Relaxed structures from a DFT study of ZnEt2 adsorbed on bare Co(0001)

They can include metastable forms and reference structures, such as a clean host or a free molecule. Learned potentials proposed many of the starting structures, and made any amorphous part.

A slab (C4Co112H10Zn, net moment 200.3 μB), relaxed in r2SCAN+rVV10 with the first 56 atoms held:
127
Lattice="13.0347 0 0 -6.5174 11.2884 0 0 0 30" pbc="T T F"
Co 3.724 0.537 5
Co 10.242 0.537 5
Co -0.466 1.344 5
Co 6.052 1.344 5
Co 1.862 2.15 5
Co 8.38 2.15 5
Co 4.19 2.957 5
Co 10.707 2.957 5
Co 0 3.763 5
Co 6.517 3.763 5
Co 2.328 4.569 5
Co 8.845 4.569 5
Co -1.862 5.375 5
Co 4.655 5.375 5
Co 0.466 6.182 5
Co 6.983 6.182 5
Co -3.724 6.988 5
Co 2.793 6.988 5
Co -1.397 7.794 5
Co 5.121 7.794 5
Co 0.931 8.601 5
Co 7.448 8.601 5
Co -3.259 9.407 5
Co 3.259 9.407 5
Co -0.931 10.213 5
Co 5.586 10.213 5
Co -5.121 11.02 5
Co 1.397 11.02 5
Co 5.121 0.269 7.001
Co 11.638 0.269 7.001
Co 0.931 1.075 7.001
Co 7.448 1.075 7.001
Co 3.259 1.881 7.001
Co 9.776 1.881 7.001
Co -0.931 2.688 7.001
Co 5.586 2.688 7.001
Co 1.397 3.494 7.001
Co 7.914 3.494 7.001
Co 3.724 4.3 7.001
Co 10.242 4.3 7.001
Co -0.466 5.107 7.001
Co 6.052 5.107 7.001
Co 1.862 5.913 7.001
Co 8.38 5.913 7.001
Co -2.328 6.719 7.001
Co 4.19 6.719 7.001
Co 0 7.526 7.001
Co 6.517 7.526 7.001
Co -4.19 8.332 7.001
Co 2.328 8.332 7.001
Co -1.862 9.138 7.001
Co 4.655 9.138 7.001
Co 0.466 9.945 7.001
Co 6.983 9.945 7.001
Co -3.724 10.751 7.001
Co 2.793 10.751 7.001
Co 8.374 2.155 9.048
Co 0.016 3.775 9.047
Co 6.986 6.186 9.047
Co -3.723 7.005 9.035
Co -1.384 7.803 9.043
Co 3.728 0.541 9.064
Co 10.247 0.55 9.055
Co 6.052 1.349 9.062
Co -0.463 1.357 9.055
Co 1.87 2.157 9.061
Co 4.195 2.965 9.063
Co 10.705 2.989 9.096
Co 6.528 3.77 9.056
Co 2.338 4.578 9.063
Co 8.883 4.563 9.099
Co -1.872 5.353 9.091
Co 4.662 5.383 9.066
Co 0.469 6.187 9.056
Co 2.8 6.997 9.062
Co 5.13 7.803 9.063
Co 0.939 8.607 9.065
Co 7.457 8.61 9.072
Co -3.257 9.412 9.072
Co 3.267 9.416 9.063
Co -0.926 10.219 9.063
Co 5.593 10.223 9.067
Co -5.116 11.028 9.062
Co 1.401 11.024 9.061
Co -2.303 6.731 10.946
Co 5.122 0.27 10.989
Co 11.64 0.282 10.985
Co 0.935 1.079 10.982
Co 7.451 1.081 10.978
Co 3.26 1.885 10.987
Co 9.77 1.889 10.964
Co -0.928 2.705 10.968
Co 5.583 2.69 10.984
Co 1.392 3.501 10.981
Co 7.908 3.497 10.991
Co 3.727 4.305 10.99
Co -0.467 5.119 10.99
Co 6.062 5.112 10.988
Co 1.868 5.919 10.984
Co 8.367 5.913 10.954
Co 4.193 6.723 10.988
Co -0.002 7.526 10.987
Co 6.521 7.525 10.989
Co -4.177 8.306 11.014
Co 2.333 8.338 10.988
Co -1.855 9.14 10.985
Co 4.661 9.143 10.99
Co 0.471 9.947 10.989
Co 6.987 9.944 10.99
Co -3.722 10.748 10.988
Co 2.795 10.756 10.984
Co 10.218 4.362 11.45
H 10.656 3.28 12.994
Zn -3.41 6.255 13.118
C 10.128 4.145 13.493
H 8.213 3.119 13.6
H -4.259 9.246 13.762
H -2.534 9.138 14.082
H -2.132 4.549 14.155
C 8.919 3.629 14.261
C -3.519 8.877 14.482
C -3.661 7.378 14.712
H 8.373 4.439 14.753
H 9.221 2.919 15.039
H 8.377 7.141 15.099
H -3.658 9.45 15.405
H -2.938 7.026 15.456

A slab (C4Co112H10Zn, net moment 200.2 μB), relaxed in r2SCAN+rVV10 with the first 56 atoms held:
127
Lattice="13.0347 0 0 -6.5174 11.2884 0 0 0 30" pbc="T T F"
Co 3.724 0.537 5
Co 10.242 0.537 5
Co -0.466 1.344 5
Co 6.052 1.344 5
Co 1.862 2.15 5
Co 8.38 2.15 5
Co 4.19 2.957 5
Co 10.707 2.957 5
Co 0 3.763 5
Co 6.517 3.763 5
Co 2.328 4.569 5
Co 8.845 4.569 5
Co -1.862 5.375 5
Co 4.655 5.375 5
Co 0.466 6.182 5
Co 6.983 6.182 5
Co -3.724 6.988 5
Co 2.793 6.988 5
Co -1.397 7.794 5
Co 5.121 7.794 5
Co 0.931 8.601 5
Co 7.448 8.601 5
Co -3.259 9.407 5
Co 3.259 9.407 5
Co -0.931 10.213 5
Co 5.586 10.213 5
Co -5.121 11.02 5
Co 1.397 11.02 5
Co 5.121 0.269 7.001
Co 11.638 0.269 7.001
Co 0.931 1.075 7.001
Co 7.448 1.075 7.001
Co 3.259 1.881 7.001
Co 9.776 1.881 7.001
Co -0.931 2.688 7.001
Co 5.586 2.688 7.001
Co 1.397 3.494 7.001
Co 7.914 3.494 7.001
Co 3.724 4.3 7.001
Co 10.242 4.3 7.001
Co -0.466 5.107 7.001
Co 6.052 5.107 7.001
Co 1.862 5.913 7.001
Co 8.38 5.913 7.001
Co -2.328 6.719 7.001
Co 4.19 6.719 7.001
Co 0 7.526 7.001
Co 6.517 7.526 7.001
Co -4.19 8.332 7.001
Co 2.328 8.332 7.001
Co -1.862 9.138 7.001
Co 4.655 9.138 7.001
Co 0.466 9.945 7.001
Co 6.983 9.945 7.001
Co -3.724 10.751 7.001
Co 2.793 10.751 7.001
Co 7.461 8.609 9.049
Co 3.731 0.544 9.062
Co 10.243 0.535 9.069
Co -0.457 1.348 9.053
Co 6.062 1.349 9.061
Co 1.868 2.154 9.068
Co 8.382 2.161 9.056
Co 4.199 2.961 9.062
Co 10.715 2.967 9.055
Co 0.014 3.774 9.056
Co 6.527 3.769 9.065
Co 2.337 4.573 9.06
Co 8.855 4.576 9.068
Co -1.858 5.379 9.068
Co 4.664 5.383 9.051
Co 0.47 6.184 9.059
Co 6.989 6.19 9.056
Co -3.716 6.994 9.061
Co 2.794 7 9.067
Co -1.39 7.799 9.06
Co 5.116 7.823 9.093
Co 0.945 8.603 9.065
Co -3.25 9.416 9.062
Co 3.266 9.413 9.102
Co -0.923 10.22 9.054
Co 5.573 10.205 9.1
Co -5.116 11.03 9.06
Co 1.416 11.026 9.069
Co 5.122 0.28 10.984
Co 11.669 0.318 10.993
Co 0.93 1.086 11.006
Co 7.459 1.086 10.981
Co 3.261 1.886 10.988
Co 9.774 1.895 10.974
Co -0.916 2.711 10.985
Co 5.593 2.691 10.988
Co 1.397 3.497 10.99
Co 7.924 3.495 10.993
Co 3.727 4.293 10.984
Co 10.256 4.292 11.011
Co -0.46 5.106 10.99
Co 6.066 5.106 10.986
Co 1.863 5.909 10.976
Co 8.393 5.908 10.986
Co -2.323 6.716 10.987
Co 4.203 6.68 10.966
Co 0.001 7.525 10.976
Co 6.535 7.522 10.965
Co -4.182 8.334 10.979
Co 2.327 8.319 11.041
Co -1.862 9.137 10.985
Co 0.441 9.957 10.957
Co 6.998 9.956 10.969
Co -3.72 10.758 10.986
Co 2.804 10.778 11.053
Co 4.668 9.145 11.171
C 3.155 9.402 12.715
H 5.378 9.027 12.921
H 2.382 8.648 12.995
H 2.696 10.372 13.012
Zn 11.17 1.799 13.052
C 4.427 9.162 13.524
H 4.362 8.247 14.114
H 4.657 10.013 14.168
H 8.694 2.078 14.821
H 9.102 0.376 14.953
C 10.84 1.702 14.979
C 9.383 1.375 15.296
H 11.524 0.975 15.428
H 11.116 2.684 15.376
H 9.187 1.407 16.373

A slab (C4Co112H10Zn, net moment 200.2 μB), relaxed in r2SCAN+rVV10 with the first 56 atoms held:
127
Lattice="13.0347 0 0 -6.5174 11.2884 0 0 0 30" pbc="T T F"
Co 3.724 0.537 5
Co 10.242 0.537 5
Co -0.466 1.344 5
Co 6.052 1.344 5
Co 1.862 2.15 5
Co 8.38 2.15 5
Co 4.19 2.957 5
Co 10.707 2.957 5
Co 0 3.763 5
Co 6.517 3.763 5
Co 2.328 4.569 5
Co 8.845 4.569 5
Co -1.862 5.375 5
Co 4.655 5.375 5
Co 0.466 6.182 5
Co 6.983 6.182 5
Co -3.724 6.988 5
Co 2.793 6.988 5
Co -1.397 7.794 5
Co 5.121 7.794 5
Co 0.931 8.601 5
Co 7.448 8.601 5
Co -3.259 9.407 5
Co 3.259 9.407 5
Co -0.931 10.213 5
Co 5.586 10.213 5
Co -5.121 11.02 5
Co 1.397 11.02 5
Co 5.121 0.269 7.001
Co 11.638 0.269 7.001
Co 0.931 1.075 7.001
Co 7.448 1.075 7.001
Co 3.259 1.881 7.001
Co 9.776 1.881 7.001
Co -0.931 2.688 7.001
Co 5.586 2.688 7.001
Co 1.397 3.494 7.001
Co 7.914 3.494 7.001
Co 3.724 4.3 7.001
Co 10.242 4.3 7.001
Co -0.466 5.107 7.001
Co 6.052 5.107 7.001
Co 1.862 5.913 7.001
Co 8.38 5.913 7.001
Co -2.328 6.719 7.001
Co 4.19 6.719 7.001
Co 0 7.526 7.001
Co 6.517 7.526 7.001
Co -4.19 8.332 7.001
Co 2.328 8.332 7.001
Co -1.862 9.138 7.001
Co 4.655 9.138 7.001
Co 0.466 9.945 7.001
Co 6.983 9.945 7.001
Co -3.724 10.751 7.001
Co 2.793 10.751 7.001
Co 3.73 0.543 9.051
Co 10.251 0.542 9.06
Co -0.457 1.354 9.06
Co 6.064 1.353 9.063
Co 8.386 2.15 9.068
Co 1.872 2.158 9.062
Co 4.199 2.962 9.063
Co 10.714 2.961 9.065
Co 0.006 3.771 9.063
Co 6.527 3.767 9.059
Co 2.334 4.576 9.063
Co 8.853 4.574 9.052
Co -1.857 5.383 9.057
Co 4.661 5.378 9.059
Co 0.473 6.192 9.066
Co 6.985 6.194 9.067
Co -3.729 7.015 9.093
Co 2.802 6.995 9.06
Co -1.382 7.799 9.052
Co 5.137 7.796 9.065
Co 0.942 8.606 9.064
Co 7.459 8.607 9.101
Co -3.271 9.396 9.095
Co 3.266 9.413 9.054
Co -0.925 10.218 9.05
Co 5.605 10.22 9.066
Co -5.117 11.021 9.072
Co 1.405 11.028 9.064
Co 5.136 0.278 10.983
Co 11.646 0.277 10.978
Co 0.94 1.086 10.98
Co 7.449 1.067 11.009
Co 3.27 1.891 10.988
Co 9.779 1.881 10.989
Co -0.925 2.691 10.99
Co 5.593 2.683 10.989
Co 1.403 3.502 10.987
Co 7.915 3.483 10.985
Co 3.73 4.303 10.987
Co 10.253 4.297 10.986
Co -0.455 5.11 10.987
Co 6.055 5.103 10.976
Co 1.865 5.919 10.988
Co 8.394 5.872 10.966
Co -2.308 6.718 10.965
Co 4.192 6.718 10.976
Co 0.007 7.54 10.999
Co 6.518 7.513 11.041
Co 2.323 8.336 10.99
Co -1.838 9.145 10.978
Co 4.63 9.148 10.956
Co 0.476 9.949 11.001
Co 6.993 9.965 11.044
Co -3.686 10.791 10.978
Co 2.789 10.759 10.987
Co -4.171 8.336 11.171
C 7.355 8.613 12.711
H -3.469 8.185 12.927
H 6.57 7.874 12.995
H 6.913 9.595 12.999
Zn -0.864 10.258 13.064
C -4.414 8.359 13.528
H 8.533 7.456 14.133
H -4.162 9.214 14.156
H 3.324 0.208 14.594
H 4.685 1.283 14.836
C -1.301 10.458 14.96
C 4.25 0.335 15.163
H -1.728 9.514 15.313
H -0.369 10.614 15.509
H 3.969 0.452 16.215

A slab (C4Co112H10Zn, net moment 200.3 μB), relaxed in r2SCAN+rVV10 with the first 56 atoms held:
127
Lattice="13.0347 0 0 -6.5174 11.2884 0 0 0 30" pbc="T T F"
Co 3.724 0.537 5
Co 10.242 0.537 5
Co -0.466 1.344 5
Co 6.052 1.344 5
Co 1.862 2.15 5
Co 8.38 2.15 5
Co 4.19 2.957 5
Co 10.707 2.957 5
Co 0 3.763 5
Co 6.517 3.763 5
Co 2.328 4.569 5
Co 8.845 4.569 5
Co -1.862 5.375 5
Co 4.655 5.375 5
Co 0.466 6.182 5
Co 6.983 6.182 5
Co -3.724 6.988 5
Co 2.793 6.988 5
Co -1.397 7.794 5
Co 5.121 7.794 5
Co 0.931 8.601 5
Co 7.448 8.601 5
Co -3.259 9.407 5
Co 3.259 9.407 5
Co -0.931 10.213 5
Co 5.586 10.213 5
Co -5.121 11.02 5
Co 1.397 11.02 5
Co 5.121 0.269 7.001
Co 11.638 0.269 7.001
Co 0.931 1.075 7.001
Co 7.448 1.075 7.001
Co 3.259 1.881 7.001
Co 9.776 1.881 7.001
Co -0.931 2.688 7.001
Co 5.586 2.688 7.001
Co 1.397 3.494 7.001
Co 7.914 3.494 7.001
Co 3.724 4.3 7.001
Co 10.242 4.3 7.001
Co -0.466 5.107 7.001
Co 6.052 5.107 7.001
Co 1.862 5.913 7.001
Co 8.38 5.913 7.001
Co -2.328 6.719 7.001
Co 4.19 6.719 7.001
Co 0 7.526 7.001
Co 6.517 7.526 7.001
Co -4.19 8.332 7.001
Co 2.328 8.332 7.001
Co -1.862 9.138 7.001
Co 4.655 9.138 7.001
Co 0.466 9.945 7.001
Co 6.983 9.945 7.001
Co -3.724 10.751 7.001
Co 2.793 10.751 7.001
Co 1.858 2.161 9.048
Co -3.713 6.989 9.043
Co 7.448 8.599 9.034
Co -0.917 10.21 9.047
Co 5.592 10.224 9.048
Co 3.714 0.523 9.095
Co 10.248 0.545 9.066
Co -0.456 1.348 9.056
Co 6.053 1.345 9.056
Co 8.383 2.156 9.063
Co 4.192 2.957 9.054
Co 10.711 2.962 9.061
Co 0.003 3.772 9.062
Co 6.52 3.768 9.066
Co 2.333 4.578 9.061
Co 8.849 4.575 9.063
Co -1.856 5.382 9.066
Co 4.662 5.38 9.062
Co 0.471 6.188 9.063
Co 6.987 6.189 9.072
Co 2.803 6.995 9.064
Co -1.392 7.804 9.056
Co 5.13 7.799 9.071
Co 0.942 8.604 9.063
Co -3.256 9.447 9.091
Co 3.268 9.414 9.064
Co -5.079 11.025 9.1
Co 1.407 11.025 9.063
Co -4.168 8.319 10.943
Co 5.119 0.259 10.968
Co 11.647 0.267 10.989
Co 0.925 1.082 10.991
Co 7.45 1.075 10.984
Co 3.252 1.885 10.965
Co 9.776 1.885 10.988
Co -0.933 2.694 10.983
Co 5.584 2.683 10.985
Co 1.4 3.495 10.979
Co 7.916 3.498 10.989
Co 3.727 4.306 10.982
Co 10.246 4.303 10.987
Co -0.462 5.11 10.991
Co 6.058 5.114 10.989
Co 1.867 5.917 10.988
Co 8.387 5.917 10.987
Co -2.328 6.729 10.988
Co 4.199 6.726 10.987
Co 0.006 7.527 10.985
Co 6.541 7.553 11.012
Co 2.334 8.335 10.99
Co -1.866 9.135 10.991
Co 4.661 9.145 10.989
Co 0.462 9.947 10.981
Co 6.974 9.957 10.956
Co 2.796 10.755 10.99
Co -3.767 10.711 11.449
H 3.545 0.271 12.989
Zn -5.005 9.161 13.116
C -3.772 10.94 13.494
H 1.321 1.291 13.612
H 6.229 6.618 13.749
H 7.892 6.155 14.083
H -3.188 10.285 14.151
C 1.808 0.565 14.27
C 7.044 6.726 14.475
C 7.399 8.189 14.705
H 1.016 0.003 14.773
H 2.35 1.124 15.04
H 6.532 8.742 15.081
H 6.718 6.232 15.396
H 8.19 8.285 15.457

A slab (C4Co112H10Zn, net moment 200.2 μB), relaxed in r2SCAN+rVV10 with the first 56 atoms held:
127
Lattice="13.0347 0 0 -6.5174 11.2884 0 0 0 30" pbc="T T F"
Co 3.724 0.537 5
Co 10.242 0.537 5
Co -0.466 1.344 5
Co 6.052 1.344 5
Co 1.862 2.15 5
Co 8.38 2.15 5
Co 4.19 2.957 5
Co 10.707 2.957 5
Co 0 3.763 5
Co 6.517 3.763 5
Co 2.328 4.569 5
Co 8.845 4.569 5
Co -1.862 5.375 5
Co 4.655 5.375 5
Co 0.466 6.182 5
Co 6.983 6.182 5
Co -3.724 6.988 5
Co 2.793 6.988 5
Co -1.397 7.794 5
Co 5.121 7.794 5
Co 0.931 8.601 5
Co 7.448 8.601 5
Co -3.259 9.407 5
Co 3.259 9.407 5
Co -0.931 10.213 5
Co 5.586 10.213 5
Co -5.121 11.02 5
Co 1.397 11.02 5
Co 5.121 0.269 7.001
Co 11.638 0.269 7.001
Co 0.931 1.075 7.001
Co 7.448 1.075 7.001
Co 3.259 1.881 7.001
Co 9.776 1.881 7.001
Co -0.931 2.688 7.001
Co 5.586 2.688 7.001
Co 1.397 3.494 7.001
Co 7.914 3.494 7.001
Co 3.724 4.3 7.001
Co 10.242 4.3 7.001
Co -0.466 5.107 7.001
Co 6.052 5.107 7.001
Co 1.862 5.913 7.001
Co 8.38 5.913 7.001
Co -2.328 6.719 7.001
Co 4.19 6.719 7.001
Co 0 7.526 7.001
Co 6.517 7.526 7.001
Co -4.19 8.332 7.001
Co 2.328 8.332 7.001
Co -1.862 9.138 7.001
Co 4.655 9.138 7.001
Co 0.466 9.945 7.001
Co 6.983 9.945 7.001
Co -3.724 10.751 7.001
Co 2.793 10.751 7.001
Co 6.056 1.357 9.049
Co 3.731 0.542 9.056
Co 10.246 0.545 9.051
Co -0.46 1.358 9.067
Co 1.869 2.157 9.062
Co 8.386 2.156 9.057
Co 4.194 2.964 9.062
Co 10.714 2.962 9.066
Co 0.007 3.768 9.059
Co 6.524 3.772 9.061
Co 2.333 4.576 9.054
Co 8.849 4.577 9.065
Co -1.86 5.38 9.053
Co 4.663 5.384 9.061
Co 0.468 6.198 9.063
Co 6.995 6.189 9.068
Co -3.721 6.997 9.064
Co 2.799 7.003 9.066
Co -1.382 7.796 9.071
Co 5.132 7.802 9.06
Co 0.934 8.608 9.105
Co 7.455 8.611 9.063
Co -3.252 9.414 9.051
Co 3.261 9.404 9.069
Co -0.903 10.21 9.094
Co 5.591 10.224 9.06
Co -5.117 11.029 9.064
Co 1.389 11.005 9.094
Co 5.116 0.284 10.964
Co 11.651 0.281 10.985
Co 0.934 1.083 10.99
Co 7.456 1.097 10.965
Co 3.258 1.889 10.985
Co 9.784 1.903 10.989
Co -0.933 2.703 11.006
Co 5.59 2.697 10.98
Co 1.391 3.495 10.987
Co 7.925 3.508 10.988
Co 3.732 4.303 10.986
Co 10.241 4.307 11.005
Co -0.463 5.105 10.971
Co 6.061 5.111 10.989
Co 1.869 5.887 10.959
Co 8.39 5.914 11.008
Co -2.336 6.718 10.991
Co 4.199 6.724 10.978
Co 6.523 7.529 10.989
Co -4.192 8.327 10.987
Co 2.347 8.338 11.045
Co -1.903 9.136 10.968
Co 4.666 9.145 10.979
Co 6.987 9.951 10.988
Co -3.724 10.76 10.984
Co 2.831 10.785 10.967
Co -0.016 7.516 11.053
Co 0.466 9.955 11.173
C 0.977 8.52 12.72
H 0.23 10.651 12.907
H 0.358 7.647 13.022
H 2.014 8.223 13.003
Zn -1.852 5.347 13.063
C 0.556 9.751 13.519
H -0.313 9.545 14.145
H 1.376 10.14 14.123
H 0.806 5.645 14.565
H 0.289 3.985 14.797
C -1.338 5.433 14.948
C 0.118 5.011 15.133
H -1.506 6.458 15.296
H -2.015 4.787 15.514
H 0.424 5.064 16.183

A slab (C4Co112H10Zn, net moment 200.1 μB), relaxed in r2SCAN+rVV10 with the first 56 atoms held:
127
Lattice="13.0347 0 0 -6.5174 11.2884 0 0 0 30" pbc="T T F"
Co 3.724 0.537 5
Co 10.242 0.537 5
Co -0.466 1.344 5
Co 6.052 1.344 5
Co 1.862 2.15 5
Co 8.38 2.15 5
Co 4.19 2.957 5
Co 10.707 2.957 5
Co 0 3.763 5
Co 6.517 3.763 5
Co 2.328 4.569 5
Co 8.845 4.569 5
Co -1.862 5.375 5
Co 4.655 5.375 5
Co 0.466 6.182 5
Co 6.983 6.182 5
Co -3.724 6.988 5
Co 2.793 6.988 5
Co -1.397 7.794 5
Co 5.121 7.794 5
Co 0.931 8.601 5
Co 7.448 8.601 5
Co -3.259 9.407 5
Co 3.259 9.407 5
Co -0.931 10.213 5
Co 5.586 10.213 5
Co -5.121 11.02 5
Co 1.397 11.02 5
Co 5.121 0.269 7.001
Co 11.638 0.269 7.001
Co 0.931 1.075 7.001
Co 7.448 1.075 7.001
Co 3.259 1.881 7.001
Co 9.776 1.881 7.001
Co -0.931 2.688 7.001
Co 5.586 2.688 7.001
Co 1.397 3.494 7.001
Co 7.914 3.494 7.001
Co 3.724 4.3 7.001
Co 10.242 4.3 7.001
Co -0.466 5.107 7.001
Co 6.052 5.107 7.001
Co 1.862 5.913 7.001
Co 8.38 5.913 7.001
Co -2.328 6.719 7.001
Co 4.19 6.719 7.001
Co 0 7.526 7.001
Co 6.517 7.526 7.001
Co -4.19 8.332 7.001
Co 2.328 8.332 7.001
Co -1.862 9.138 7.001
Co 4.655 9.138 7.001
Co 0.466 9.945 7.001
Co 6.983 9.945 7.001
Co -3.724 10.751 7.001
Co 2.793 10.751 7.001
Co 2.336 4.574 9.05
Co -3.72 6.996 9.05
Co 3.732 0.542 9.061
Co 10.249 0.54 9.053
Co -0.462 1.365 9.07
Co 6.057 1.35 9.062
Co 1.871 2.153 9.054
Co 8.381 2.158 9.054
Co 4.2 2.964 9.064
Co 10.716 2.969 9.099
Co 0.003 3.773 9.089
Co 6.526 3.772 9.061
Co 8.868 4.573 9.068
Co -1.853 5.38 9.097
Co 4.665 5.384 9.063
Co 0.462 6.176 9.074
Co 6.986 6.191 9.058
Co 2.8 6.992 9.06
Co -1.394 7.801 9.057
Co 5.133 7.801 9.07
Co 0.936 8.603 9.06
Co 7.45 8.61 9.064
Co -3.251 9.419 9.063
Co 3.266 9.408 9.065
Co -0.925 10.217 9.065
Co 5.593 10.221 9.06
Co -5.115 11.025 9.061
Co 1.403 11.023 9.064
Co 5.126 0.272 10.987
Co 11.645 0.274 10.977
Co 0.94 1.075 10.978
Co 7.445 1.076 10.984
Co 3.271 1.883 10.983
Co 9.75 1.853 10.963
Co 5.593 2.695 10.988
Co 1.446 3.497 10.968
Co 7.924 3.507 10.981
Co 3.736 4.314 10.985
Co 6.067 5.116 10.989
Co 1.858 5.921 10.974
Co 8.376 5.919 10.973
Co 4.202 6.726 10.988
Co -2.334 6.773 10.993
Co 0 7.521 10.975
Co 6.536 7.534 11.01
Co -4.188 8.348 10.994
Co 2.33 8.329 10.989
Co -1.861 9.145 11.003
Co 4.664 9.14 10.99
Co 0.469 9.947 10.988
Co 6.991 9.948 10.992
Co -3.716 10.749 10.991
Co 2.799 10.745 10.985
Co -0.913 2.692 11.057
Co 10.245 4.319 11.072
Co -0.494 5.084 11.094
C -1.368 4.013 12.724
H -1.149 2.93 12.941
H 10.568 4.085 12.954
Zn -3.847 7.056 13.065
H -0.831 5.895 13.713
H 0.438 4.671 13.765
C -0.642 4.824 13.81
H -0.987 4.514 14.803
H 9.133 4.467 14.795
H 7.529 5.176 14.829
C 9.139 6.646 14.977
C 8.537 5.268 15.241
H -2.88 6.724 15.374
H 8.546 7.433 15.452
H 8.47 5.057 16.314

A slab (C4Co112H10Zn, net moment 200.2 μB), relaxed in r2SCAN+rVV10 with the first 56 atoms held:
127
Lattice="13.0347 0 0 -6.5174 11.2884 0 0 0 30" pbc="T T F"
Co 3.724 0.537 5
Co 10.242 0.537 5
Co -0.466 1.344 5
Co 6.052 1.344 5
Co 1.862 2.15 5
Co 8.38 2.15 5
Co 4.19 2.957 5
Co 10.707 2.957 5
Co 0 3.763 5
Co 6.517 3.763 5
Co 2.328 4.569 5
Co 8.845 4.569 5
Co -1.862 5.375 5
Co 4.655 5.375 5
Co 0.466 6.182 5
Co 6.983 6.182 5
Co -3.724 6.988 5
Co 2.793 6.988 5
Co -1.397 7.794 5
Co 5.121 7.794 5
Co 0.931 8.601 5
Co 7.448 8.601 5
Co -3.259 9.407 5
Co 3.259 9.407 5
Co -0.931 10.213 5
Co 5.586 10.213 5
Co -5.121 11.02 5
Co 1.397 11.02 5
Co 5.121 0.269 7.001
Co 11.638 0.269 7.001
Co 0.931 1.075 7.001
Co 7.448 1.075 7.001
Co 3.259 1.881 7.001
Co 9.776 1.881 7.001
Co -0.931 2.688 7.001
Co 5.586 2.688 7.001
Co 1.397 3.494 7.001
Co 7.914 3.494 7.001
Co 3.724 4.3 7.001
Co 10.242 4.3 7.001
Co -0.466 5.107 7.001
Co 6.052 5.107 7.001
Co 1.862 5.913 7.001
Co 8.38 5.913 7.001
Co -2.328 6.719 7.001
Co 4.19 6.719 7.001
Co 0 7.526 7.001
Co 6.517 7.526 7.001
Co -4.19 8.332 7.001
Co 2.328 8.332 7.001
Co -1.862 9.138 7.001
Co 4.655 9.138 7.001
Co 0.466 9.945 7.001
Co 6.983 9.945 7.001
Co -3.724 10.751 7.001
Co 2.793 10.751 7.001
Co 0.467 6.182 9.048
Co -0.923 10.218 9.05
Co 3.725 0.539 9.068
Co 10.242 0.539 9.066
Co -0.458 1.349 9.055
Co 6.056 1.347 9.06
Co 1.87 2.156 9.062
Co 8.383 2.16 9.06
Co 4.196 2.959 9.065
Co 10.713 2.963 9.061
Co 0.007 3.766 9.062
Co 6.522 3.768 9.063
Co 2.336 4.576 9.056
Co 8.848 4.58 9.068
Co -1.858 5.38 9.061
Co 4.662 5.382 9.051
Co 6.99 6.187 9.064
Co -3.716 6.991 9.06
Co 2.797 7.017 9.093
Co -1.389 7.801 9.057
Co 5.127 7.809 9.074
Co 0.964 8.605 9.093
Co 7.457 8.605 9.054
Co -3.249 9.417 9.062
Co 3.267 9.41 9.104
Co 5.588 10.211 9.069
Co -5.114 11.025 9.063
Co 1.414 11.028 9.068
Co 5.115 0.278 10.985
Co 11.668 0.289 10.961
Co 0.942 1.071 10.986
Co 7.448 1.085 10.978
Co 3.26 1.881 10.99
Co 9.777 1.89 10.977
Co -0.927 2.695 10.986
Co 5.589 2.692 10.989
Co 1.401 3.492 10.985
Co 7.918 3.501 10.99
Co 3.727 4.298 10.985
Co 10.244 4.308 10.988
Co -0.465 5.107 10.979
Co 6.067 5.11 10.986
Co 1.861 5.902 10.963
Co 8.385 5.925 11.007
Co -2.335 6.724 10.988
Co 4.221 6.687 10.97
Co -0.013 7.523 10.963
Co 6.532 7.527 10.996
Co -4.179 8.332 10.989
Co -1.872 9.137 10.988
Co 6.993 9.945 10.988
Co 0.427 9.963 10.964
Co -3.727 10.744 11.007
Co 2.789 10.768 11.043
Co 4.679 9.132 11.057
Co 2.327 8.328 11.172
C 3.29 9.488 12.719
H 1.826 7.769 12.894
H 4.352 9.38 13.029
H 3.035 10.538 12.998
Zn 7.566 8.612 13.073
C 2.419 8.518 13.511
H 1.654 9.039 14.086
H 3.017 7.881 14.165
C 7.374 8.715 15.017
H 5.238 8.294 15.122
H 5.62 10.014 15.063
H 7.698 7.754 15.426
H -4.951 9.471 15.365
C 5.952 9.05 15.458
H 5.868 9.105 16.549

The free adsorbate (C4H10Zn), relaxed in r2SCAN+rVV10:
15
C4H10Zn
Zn 0.254 -0.028 0.235
C -0.496 -2.813 -0.239
C 0.645 -1.803 -0.414
H -0.228 -3.802 -0.622
H -0.769 -2.94 0.811
H -1.4 -2.5 -0.767
H 0.919 -1.729 -1.472
H 1.545 -2.164 0.096
C 0.056 2.86 -0.166
C -0.146 1.75 0.873
H -0.577 2.714 -1.044
H -0.184 3.847 0.239
H 1.087 2.902 -0.521
H 0.475 1.946 1.754
H -1.179 1.761 1.236
